Relaxed structures: P-1 Te3SeO8(001) on C2/c Y2SiO5(20-1)

2 cells of Te3SeO8(001) on 1 of Y2SiO5(20-1), with [010] along [010]; the film is strained by −1.0% and −2.9% in the plane and +0.8% along its normal. The learned potential PET-MAD placed the film on the substrate, for up to three pairs of terminations. DFT then relaxed up to 6 Å on each side of the interface, with the rest of the substrate held and the rest of the film rigid, and the same atoms of each slab alone.

The strained slab of P-1 Te3SeO8(001) alone (64 O, 8 Se and 24 Te atoms), relaxed in r2SCAN+rVV10:
96
Lattice="6.704 0 0 -3.352 8.9375 0 0 0 34.56" pbc="T T F"
O 0.994 1.78 6.773
O -0.682 6.25 6.773
Se 2.524 1.077 7.01
Se 0.848 5.547 7.01
O 3.428 2.412 7.603
O 1.753 6.88 7.603
O 5.661 0.506 8.2
Te -0.586 2.351 8.165
O 3.985 4.975 8.2
Te -2.261 6.82 8.165
O 2.315 0.139 8.407
O 0.638 4.608 8.406
Te 3.179 3.619 9.436
Te 1.503 8.088 9.436
O 0.685 2.216 9.604
O -0.991 6.685 9.604
O 4.936 2.92 9.706
O 3.261 7.388 9.707
Te 1.363 0.852 10.873
Te -0.313 5.321 10.873
O 5.447 0.311 11.002
O 2.888 2.004 10.95
O 3.771 4.78 11.002
O 1.213 6.473 10.95
O 0.453 1.682 12.332
O -1.223 6.151 12.332
O 3.02 0.002 12.361
O 1.344 4.471 12.361
Te 4.569 1.189 12.455
Te 2.893 5.658 12.455
O -0.705 3.554 13.59
O -2.381 8.022 13.59
O 3.53 4.223 13.669
O 1.853 8.692 13.669
Te 1.067 2.918 13.852
Te -0.609 7.386 13.852
O 3.574 1.809 14.81
O 1.898 6.277 14.81
O 0.261 1.494 15.083
Te 4.797 4.117 15.105
O -1.415 5.963 15.083
Te 3.121 8.585 15.105
O 0.781 4.089 15.707
O -0.895 8.558 15.707
Se 3.374 0.964 16.27
Se 1.698 5.433 16.27
O 4.898 0.211 16.534
O 3.222 4.68 16.534
O 5.375 3.256 18.02
O 3.699 7.725 18.02
Se 0.192 2.492 18.274
Se -1.484 6.961 18.274
O 1.11 3.833 18.841
O -0.566 8.301 18.841
O 3.316 1.948 19.481
Te 3.803 3.797 19.459
O 1.64 6.417 19.481
Te 2.127 8.266 19.459
O -0.01 1.656 19.737
O -1.686 6.125 19.737
Te 2.507 0.528 20.71
Te 0.831 4.997 20.71
O 5.078 3.687 20.893
O 3.402 8.156 20.893
O 2.605 4.364 20.977
O 0.929 8.833 20.977
Te 5.712 2.254 22.11
Te 4.036 6.722 22.11
O 3.115 1.753 22.232
O 0.549 3.45 22.208
O 1.439 6.222 22.232
O -1.127 7.918 22.208
O 0.679 1.462 23.641
O 4.814 3.133 23.56
O -0.997 5.931 23.641
O 3.138 7.602 23.56
Te 2.22 2.613 23.702
Te 0.544 7.081 23.702
O 5.337 0.51 24.861
O 3.661 4.979 24.861
O 2.887 1.236 24.977
O 1.211 5.705 24.977
Te -1.267 4.297 25.127
Te -2.943 8.766 25.127
O 1.261 3.301 26.149
O -0.415 7.77 26.149
Te 4.166 1.094 26.418
O 4.648 2.937 26.391
Te 2.49 5.562 26.418
O 2.972 7.406 26.391
O 0.166 1.012 26.972
O -1.51 5.481 26.972
Se 1.049 2.372 27.551
Se -0.627 6.841 27.551
O 2.582 1.69 27.821
O 0.906 6.159 27.821
